Relaxed surfaces of La3GaN (Pm-3m)

Miller indices refer to the conventional cell with roughly a = 5.1 Å. A slab's termination, or an adsorbate's site, needn't be the most stable one. Unless it was free, the lattice is the bulk crystal's, which may come from another functional.

A (100) slab with La2N beyond the crystal's formula (Ga2La8N3), relaxed in r2SCAN:
13
Lattice="5.0701 0 0 0 5.0701 0 0 0 25.7802" pbc="T T F"
La 2.535 0 7.77
La 0 2.535 7.77
N 2.535 2.535 7.902
Ga 0 0 10.267
La 2.535 2.535 10.368
La 2.535 0 12.89
La 0 2.535 12.89
N 2.535 2.535 12.89
La 2.535 2.535 15.413
Ga 0 0 15.514
N 2.535 2.535 17.879
La 2.535 0 18.01
La 0 2.535 18.01

A (100) slab with GaLa beyond the crystal's formula (Ga3La7N2), relaxed in r2SCAN:
12
Lattice="5.0701 0 0 0 5.0701 0 0 0 25.7802" pbc="T T F"
La 2.535 2.535 7.906
Ga 0 0 8.379
N 2.535 2.535 10.219
La 2.535 0 10.405
La 0 2.535 10.405
Ga 0 0 12.89
La 2.535 2.535 12.89
La 2.535 0 15.376
La 0 2.535 15.376
N 2.535 2.535 15.561
Ga 0 0 17.401
La 2.535 2.535 17.874
